Relaxed structures from a DFT study of CH2CHC adsorbed on Rh(111)

They can include metastable forms and reference structures, such as a clean host or a free molecule. Learned potentials proposed many of the starting structures, and made any amorphous part.

A slab (C3H3Rh64), relaxed in rev-vdW-DF2 with the first 32 atoms held:
70
Lattice="10.7803 0 0 -5.3901 9.336 0 0 0 25" pbc="T T F"
Rh 0 1.556 6
Rh 2.695 1.556 6
Rh 5.39 1.556 6
Rh 8.085 1.556 6
Rh -1.347 3.89 6
Rh 1.347 3.89 6
Rh 4.043 3.89 6
Rh 6.738 3.89 6
Rh -2.695 6.224 6
Rh 0 6.224 6
Rh 2.695 6.224 6
Rh 5.39 6.224 6
Rh -4.043 8.558 6
Rh -1.348 8.558 6
Rh 1.348 8.558 6
Rh 4.043 8.558 6
Rh 1.347 0.778 8.2
Rh 4.043 0.778 8.2
Rh 6.738 0.778 8.2
Rh 9.433 0.778 8.2
Rh 0 3.112 8.2
Rh 2.695 3.112 8.2
Rh 5.39 3.112 8.2
Rh 8.085 3.112 8.2
Rh -1.347 5.446 8.2
Rh 1.347 5.446 8.2
Rh 4.043 5.446 8.2
Rh 6.738 5.446 8.2
Rh -2.695 7.78 8.2
Rh 0 7.78 8.2
Rh 2.695 7.78 8.2
Rh 5.39 7.78 8.2
Rh -0.003 0.008 10.348
Rh 2.682 0.002 10.371
Rh 5.385 0.001 10.37
Rh 8.079 0.014 10.373
Rh 1.357 2.33 10.353
Rh 4.046 2.333 10.366
Rh 6.746 2.328 10.377
Rh 9.418 2.321 10.379
Rh -0.006 4.663 10.364
Rh 2.694 4.674 10.364
Rh 5.393 4.672 10.367
Rh 8.08 4.669 10.372
Rh -4.052 7.021 10.376
Rh -1.357 7.005 10.363
Rh 1.346 7.007 10.364
Rh 4.041 7.015 10.38
Rh 2.729 1.582 12.527
Rh 5.387 1.556 12.535
Rh -1.355 3.911 12.533
Rh 1.348 3.901 12.535
Rh 4.043 3.894 12.531
Rh 6.744 3.886 12.535
Rh -2.709 6.239 12.541
Rh -0.011 6.224 12.532
Rh 2.679 6.212 12.53
Rh 5.385 6.188 12.526
Rh 1.302 8.546 12.526
Rh -1.374 8.56 12.543
Rh 0.015 1.644 12.562
Rh 3.982 8.536 12.56
Rh 8.067 1.545 12.715
Rh -4.035 8.553 12.677
C -0.03 0.097 13.776
C 4.216 9.263 14.612
C 8.63 1.037 14.712
H 9.058 1.996 15.043
H 7.727 0.773 15.277
H 4.142 8.408 15.296

A slab (C3H3Rh64), relaxed in rev-vdW-DF2 with the first 32 atoms held:
70
Lattice="10.7803 0 0 -5.3901 9.336 0 0 0 25" pbc="T T F"
Rh 0 1.556 6
Rh 2.695 1.556 6
Rh 5.39 1.556 6
Rh 8.085 1.556 6
Rh -1.347 3.89 6
Rh 1.347 3.89 6
Rh 4.043 3.89 6
Rh 6.738 3.89 6
Rh -2.695 6.224 6
Rh 0 6.224 6
Rh 2.695 6.224 6
Rh 5.39 6.224 6
Rh -4.043 8.558 6
Rh -1.348 8.558 6
Rh 1.348 8.558 6
Rh 4.043 8.558 6
Rh 1.347 0.778 8.2
Rh 4.043 0.778 8.2
Rh 6.738 0.778 8.2
Rh 9.433 0.778 8.2
Rh 0 3.112 8.2
Rh 2.695 3.112 8.2
Rh 5.39 3.112 8.2
Rh 8.085 3.112 8.2
Rh -1.347 5.446 8.2
Rh 1.347 5.446 8.2
Rh 4.043 5.446 8.2
Rh 6.738 5.446 8.2
Rh -2.695 7.78 8.2
Rh 0 7.78 8.2
Rh 2.695 7.78 8.2
Rh 5.39 7.78 8.2
Rh -1.345 2.347 10.343
Rh 2.695 0.002 10.364
Rh 5.394 0.003 10.376
Rh 8.076 0.001 10.366
Rh 10.773 0.003 10.363
Rh 1.345 2.343 10.363
Rh 4.041 2.339 10.367
Rh 6.744 2.338 10.364
Rh -0.013 4.676 10.367
Rh 2.693 4.673 10.368
Rh 5.396 4.655 10.38
Rh 8.065 4.655 10.384
Rh -1.355 7.002 10.37
Rh 1.339 7.013 10.375
Rh 4.037 6.997 10.371
Rh 6.731 6.995 10.364
Rh -0.012 1.561 12.528
Rh 2.666 1.559 12.527
Rh -1.358 3.881 12.524
Rh 1.325 3.903 12.53
Rh 3.995 3.912 12.524
Rh -2.713 6.212 12.531
Rh -0.011 6.245 12.533
Rh 5.38 6.218 12.537
Rh 2.667 6.251 12.54
Rh -1.399 8.539 12.539
Rh 4.078 8.527 12.535
Rh -4.05 8.559 12.524
Rh 8.141 1.53 12.577
Rh 5.316 1.597 12.579
Rh 6.705 3.892 12.711
Rh 1.339 8.559 12.701
C 6.783 0.855 13.825
C 6.049 1.764 14.634
C 6.512 3.169 14.715
H 7.556 3.287 15.043
H 5.266 1.409 15.317
H 5.829 3.822 15.274

A slab (C3H3Rh64), relaxed in rev-vdW-DF2 with the first 32 atoms held:
70
Lattice="10.7803 0 0 -5.3901 9.336 0 0 0 25" pbc="T T F"
Rh 0 1.556 6
Rh 2.695 1.556 6
Rh 5.39 1.556 6
Rh 8.085 1.556 6
Rh -1.347 3.89 6
Rh 1.347 3.89 6
Rh 4.043 3.89 6
Rh 6.738 3.89 6
Rh -2.695 6.224 6
Rh 0 6.224 6
Rh 2.695 6.224 6
Rh 5.39 6.224 6
Rh -4.043 8.558 6
Rh -1.348 8.558 6
Rh 1.348 8.558 6
Rh 4.043 8.558 6
Rh 1.347 0.778 8.2
Rh 4.043 0.778 8.2
Rh 6.738 0.778 8.2
Rh 9.433 0.778 8.2
Rh 0 3.112 8.2
Rh 2.695 3.112 8.2
Rh 5.39 3.112 8.2
Rh 8.085 3.112 8.2
Rh -1.347 5.446 8.2
Rh 1.347 5.446 8.2
Rh 4.043 5.446 8.2
Rh 6.738 5.446 8.2
Rh -2.695 7.78 8.2
Rh 0 7.78 8.2
Rh 2.695 7.78 8.2
Rh 5.39 7.78 8.2
Rh 2.693 0.021 10.395
Rh 5.376 0.011 10.363
Rh 8.076 0.003 10.361
Rh 10.777 0.002 10.361
Rh -1.348 2.335 10.367
Rh 1.351 2.329 10.384
Rh 4.034 2.337 10.369
Rh 6.729 2.342 10.358
Rh 0.005 4.667 10.358
Rh 2.696 4.658 10.367
Rh 5.389 4.661 10.367
Rh 8.075 4.67 10.36
Rh -1.353 7.014 10.361
Rh 1.343 7.005 10.368
Rh 4.037 7 10.364
Rh 6.73 7.01 10.364
Rh -0.047 1.55 12.528
Rh 8.084 1.558 12.536
Rh -1.36 3.901 12.526
Rh 1.292 3.932 12.519
Rh 6.768 3.915 12.529
Rh -2.701 6.231 12.526
Rh -0.011 6.233 12.526
Rh 2.691 6.227 12.536
Rh 5.378 6.226 12.538
Rh -4.066 8.54 12.528
Rh -1.351 8.524 12.527
Rh 1.344 8.555 12.536
Rh 4.03 8.554 12.527
Rh 5.468 1.527 12.599
Rh 4.044 3.947 12.618
Rh 2.61 1.531 12.749
C 4.212 2.4 13.799
C 3.38 1.734 14.757
C 2.015 2.119 14.819
H 1.758 3.186 14.794
H 3.747 0.843 15.276
H 1.306 1.481 15.351

A slab (C3H3Rh64), relaxed in rev-vdW-DF2 with the first 32 atoms held:
70
Lattice="10.7803 0 0 -5.3901 9.336 0 0 0 25" pbc="T T F"
Rh 0 1.556 6
Rh 2.695 1.556 6
Rh 5.39 1.556 6
Rh 8.085 1.556 6
Rh -1.347 3.89 6
Rh 1.347 3.89 6
Rh 4.043 3.89 6
Rh 6.738 3.89 6
Rh -2.695 6.224 6
Rh 0 6.224 6
Rh 2.695 6.224 6
Rh 5.39 6.224 6
Rh -4.043 8.558 6
Rh -1.348 8.558 6
Rh 1.348 8.558 6
Rh 4.043 8.558 6
Rh 1.347 0.778 8.2
Rh 4.043 0.778 8.2
Rh 6.738 0.778 8.2
Rh 9.433 0.778 8.2
Rh 0 3.112 8.2
Rh 2.695 3.112 8.2
Rh 5.39 3.112 8.2
Rh 8.085 3.112 8.2
Rh -1.347 5.446 8.2
Rh 1.347 5.446 8.2
Rh 4.043 5.446 8.2
Rh 6.738 5.446 8.2
Rh -2.695 7.78 8.2
Rh 0 7.78 8.2
Rh 2.695 7.78 8.2
Rh 5.39 7.78 8.2
Rh 2.688 0.008 10.364
Rh 5.384 0.012 10.361
Rh 8.081 0.004 10.368
Rh 1.344 2.336 10.361
Rh 6.724 2.345 10.364
Rh 9.424 2.337 10.361
Rh 4.04 2.355 10.395
Rh -0.001 4.669 10.367
Rh 2.698 4.663 10.383
Rh 5.381 4.671 10.369
Rh 8.076 4.676 10.358
Rh -1.358 7.004 10.361
Rh 1.352 7.001 10.358
Rh 4.043 6.992 10.367
Rh 6.737 6.995 10.367
Rh 5.385 9.334 10.364
Rh 2.672 1.538 12.528
Rh 5.387 1.522 12.527
Rh -0.013 1.552 12.527
Rh 8.081 1.554 12.537
Rh -1.349 3.892 12.537
Rh 1.3 3.884 12.527
Rh -2.665 6.249 12.529
Rh -0.013 6.235 12.526
Rh 2.639 6.266 12.519
Rh -4.054 8.56 12.538
Rh -1.353 8.565 12.526
Rh 1.337 8.567 12.526
Rh 4.038 8.562 12.536
Rh 6.814 3.861 12.6
Rh 5.391 6.281 12.617
Rh 3.957 3.865 12.747
C 5.557 4.735 13.799
C 4.719 4.074 14.756
C 3.355 4.466 14.813
H 3.105 5.534 14.784
H 5.081 3.183 15.28
H 2.642 3.833 15.344

A slab (C3H3Rh64), relaxed in rev-vdW-DF2 with the first 32 atoms held:
70
Lattice="10.7803 0 0 -5.3901 9.336 0 0 0 25" pbc="T T F"
Rh 0 1.556 6
Rh 2.695 1.556 6
Rh 5.39 1.556 6
Rh 8.085 1.556 6
Rh -1.347 3.89 6
Rh 1.347 3.89 6
Rh 4.043 3.89 6
Rh 6.738 3.89 6
Rh -2.695 6.224 6
Rh 0 6.224 6
Rh 2.695 6.224 6
Rh 5.39 6.224 6
Rh -4.043 8.558 6
Rh -1.348 8.558 6
Rh 1.348 8.558 6
Rh 4.043 8.558 6
Rh 1.347 0.778 8.2
Rh 4.043 0.778 8.2
Rh 6.738 0.778 8.2
Rh 9.433 0.778 8.2
Rh 0 3.112 8.2
Rh 2.695 3.112 8.2
Rh 5.39 3.112 8.2
Rh 8.085 3.112 8.2
Rh -1.347 5.446 8.2
Rh 1.347 5.446 8.2
Rh 4.043 5.446 8.2
Rh 6.738 5.446 8.2
Rh -2.695 7.78 8.2
Rh 0 7.78 8.2
Rh 2.695 7.78 8.2
Rh 5.39 7.78 8.2
Rh 2.688 0.004 10.366
Rh 5.385 0.005 10.363
Rh 8.08 0.004 10.37
Rh 10.775 0.001 10.366
Rh 1.345 2.338 10.366
Rh 4.048 2.339 10.37
Rh 6.726 2.34 10.363
Rh 9.425 2.338 10.364
Rh -0.006 4.671 10.37
Rh 2.698 4.675 10.367
Rh 5.384 4.671 10.358
Rh 8.074 4.675 10.363
Rh -1.355 7.003 10.363
Rh 1.345 7.004 10.363
Rh 4.038 6.996 10.367
Rh 6.736 6.995 10.37
Rh 5.384 1.524 12.53
Rh -0.009 1.561 12.531
Rh 2.685 1.564 12.535
Rh 8.076 1.563 12.538
Rh -1.358 3.895 12.538
Rh 1.342 3.89 12.537
Rh -2.67 6.245 12.53
Rh -0.01 6.227 12.531
Rh 2.65 6.25 12.529
Rh -4.054 8.562 12.535
Rh -1.357 8.563 12.529
Rh 1.34 8.565 12.531
Rh 4.04 8.562 12.537
Rh 3.998 3.877 12.615
Rh 6.77 3.871 12.609
Rh 5.38 6.269 12.615
C 5.392 4.667 13.799
C 5.304 4.709 15.242
H 4.438 5.245 15.65
H 7.069 3.606 15.68
C 6.202 4.142 16.071
H 6.085 4.205 17.153
